Relaxed structures from a DFT study of an α-In2Se3-type monolayer of In2Se3; at +2% biaxial strain

They can include metastable forms, forms that only their symmetry keeps from distorting, and reference structures, such as a clean host or a free molecule. Many lattices were held, and may come from another functional.

A free-standing sheet (2 In and 3 Se atoms), relaxed in r2SCAN+rVV10:
5
Lattice="3.5608 -2.0558 0 3.5608 2.0558 0 0 0 21" pbc="T T F"
Se 5.697 0 7.408
In 0.95 0 8.663
Se 3.323 0 10.5
In 5.697 0 12.337
Se 0.95 0 13.592

A free-standing sheet (2 In and 3 Se atoms), relaxed in r2SCAN+rVV10:
5
Lattice="3.5608 -2.0558 0 3.5608 2.0558 0 0 0 21" pbc="T T F"
Se 3.561 -2.055 7.182
In 2.374 0.001 8.379
Se 2.374 -0.001 10.892
In 4.748 0 12.553
Se 3.56 -2.056 13.83

A free-standing sheet (2 In and 3 Se atoms), relaxed in r2SCAN+rVV10:
5
Lattice="3.5608 -2.0558 0 3.5608 2.0558 0 0 0 21" pbc="T T F"
Se 6 0 7.308
In 1.216 0 8.537
Se 2.842 0 10.571
In 5.686 0 12.409
Se 0.873 0 13.676

A free-standing sheet (2 In and 3 Se atoms), relaxed in r2SCAN+rVV10:
5
Lattice="3.5608 -2.0558 0 3.5608 2.0558 0 0 0 21" pbc="T T F"
Se 2.849 0 7.176
In 5.223 0 8.373
Se 5.223 0 10.887
In 2.849 0 12.547
Se 0.475 0 13.823

A free-standing sheet (2 In and 3 Se atoms), relaxed in r2SCAN+rVV10:
5
Lattice="3.5608 -2.0558 0 3.5608 2.0558 0 0 0 21" pbc="T T F"
Se 5.828 0.018 7.339
In 1.062 -0.041 8.59
Se 2.939 0.222 10.5
In 5.789 -0.077 12.41
Se 0.999 -0.123 13.661

A free-standing sheet (2 In and 3 Se atoms), relaxed in r2SCAN+rVV10 while held at one point of the path of reversal:
5
Lattice="3.5608 -2.0558 0 3.5608 2.0558 0 0 0 21" pbc="T T F"
Se 5.829 0.019 7.344
In 1.061 -0.041 8.595
Se 2.939 0.221 10.505
In 5.788 -0.077 12.414
Se 0.999 -0.122 13.666

A free-standing sheet (2 In and 3 Se atoms), relaxed in r2SCAN:
5
Lattice="3.5802 -2.067 0 3.5802 2.067 0 0 0 21" pbc="T T F"
Se 5.728 0 7.412
In 0.955 0 8.657
Se 3.341 0 10.5
In 5.728 0 12.343
Se 0.955 0 13.588

A free-standing sheet (2 In and 3 Se atoms), relaxed in r2SCAN:
5
Lattice="3.5802 -2.067 0 3.5802 2.067 0 0 0 21" pbc="T T F"
Se 0 0 7.121
In 2.387 0 8.308
Se 2.387 0 10.826
In 4.773 0 12.488
Se 0 0 13.757

A free-standing sheet (2 In and 3 Se atoms), relaxed in r2SCAN:
5
Lattice="3.5802 -2.067 0 3.5802 2.067 0 0 0 21" pbc="T T F"
Se 2.864 0 7.182
In 5.251 0 8.369
Se 5.251 0 10.888
In 2.864 0 12.55
Se 0.477 0 13.817

A free-standing sheet (2 In and 3 Se atoms), relaxed in r2SCAN:
5
Lattice="3.5802 -2.067 0 3.5802 2.067 0 0 0 21" pbc="T T F"
Se 5.9 0.064 7.325
In 1.1 0.004 8.564
Se 2.925 0.24 10.5
In 5.798 -0.128 12.436
Se 0.985 -0.181 13.675

A free-standing sheet (2 In and 3 Se atoms), relaxed in r2SCAN while held at one point of the path of reversal:
5
Lattice="3.5802 -2.067 0 3.5802 2.067 0 0 0 21" pbc="T T F"
Se 5.9 0.065 7.33
In 1.1 0.003 8.57
Se 2.927 0.241 10.504
In 5.796 -0.129 12.441
Se 0.984 -0.18 13.68

A free-standing sheet (2 In and 3 Se atoms), relaxed in PBEsol:
5
Lattice="3.5543 -2.0521 0 3.5543 2.0521 0 0 0 21" pbc="T T F"
Se 5.687 0 7.422
In 0.948 0 8.681
Se 3.317 0 10.5
In 5.687 0 12.319
Se 0.948 0 13.578

A free-standing sheet (2 In and 3 Se atoms), relaxed in PBEsol:
5
Lattice="3.5543 -2.0521 0 3.5543 2.0521 0 0 0 21" pbc="T T F"
Se 0 0 7.187
In 2.37 0 8.393
Se 2.369 -0.001 10.912
In 4.739 0 12.543
Se 3.554 -2.052 13.825

A free-standing sheet (2 In and 3 Se atoms), relaxed in PBEsol:
5
Lattice="3.5543 -2.0521 0 3.5543 2.0521 0 0 0 21" pbc="T T F"
Se 5.888 0 7.35
In 1.116 0 8.589
Se 2.886 0 10.538
In 5.749 0 12.377
Se 0.947 0 13.647

A free-standing sheet (2 In and 3 Se atoms), relaxed in PBEsol:
5
Lattice="3.5543 -2.0521 0 3.5543 2.0521 0 0 0 21" pbc="T T F"
Se 2.843 0 7.182
In 5.213 0 8.386
Se 5.213 0 10.908
In 2.843 0 12.537
Se 0.474 0 13.817

A free-standing sheet (2 In and 3 Se atoms), relaxed in PBEsol:
5
Lattice="3.5543 -2.0521 0 3.5543 2.0521 0 0 0 21" pbc="T T F"
Se 5.798 -0.005 7.36
In 1.041 -0.064 8.616
Se 2.951 0.211 10.5
In 5.789 -0.048 12.384
Se 1.008 -0.094 13.64

A free-standing sheet (2 In and 3 Se atoms), relaxed in PBEsol while held at one point of the path of reversal:
5
Lattice="3.5543 -2.0521 0 3.5543 2.0521 0 0 0 21" pbc="T T F"
Se 5.799 -0.004 7.364
In 1.041 -0.063 8.621
Se 2.951 0.211 10.504
In 5.788 -0.05 12.389
Se 1.008 -0.094 13.645

A free-standing sheet (2 In and 3 Se atoms), relaxed in LDA:
5
Lattice="3.5195 -2.032 0 3.5195 2.032 0 0 0 21" pbc="T T F"
Se 5.631 0 7.443
In 0.939 0 8.697
Se 3.285 0 10.5
In 5.631 0 12.303
Se 0.939 0 13.557

A free-standing sheet (2 In and 3 Se atoms), relaxed in LDA:
5
Lattice="3.5195 -2.032 0 3.5195 2.032 0 0 0 21" pbc="T T F"
Se 0.001 0 7.209
In 2.347 0 8.407
Se 2.346 -0.001 10.909
In 4.692 0 12.526
Se 3.519 -2.032 13.803

A free-standing sheet (2 In and 3 Se atoms), relaxed in LDA:
5
Lattice="3.5195 -2.032 0 3.5195 2.032 0 0 0 21" pbc="T T F"
Se 5.789 0 7.385
In 1.067 0 8.622
Se 2.885 0 10.524
In 5.718 0 12.354
Se 0.966 0 13.616

A free-standing sheet (2 In and 3 Se atoms), relaxed in LDA:
5
Lattice="3.5195 -2.032 0 3.5195 2.032 0 0 0 21" pbc="T T F"
Se 2.816 0 7.203
In 5.162 0 8.401
Se 5.162 0 10.904
In 2.816 0 12.52
Se 0.469 0 13.796

A free-standing sheet (2 In and 3 Se atoms), relaxed in LDA:
5
Lattice="3.5195 -2.032 0 3.5195 2.032 0 0 0 21" pbc="T T F"
Se 5.732 -0.013 7.388
In 1.023 -0.067 8.639
Se 2.939 0.2 10.5
In 5.731 -0.04 12.361
Se 1 -0.081 13.612

A free-standing sheet (2 In and 3 Se atoms), relaxed in LDA while held at one point of the path of reversal:
5
Lattice="3.5195 -2.032 0 3.5195 2.032 0 0 0 21" pbc="T T F"
Se 5.732 -0.013 7.392
In 1.023 -0.069 8.643
Se 2.94 0.203 10.504
In 5.73 -0.041 12.367
Se 1 -0.08 13.617
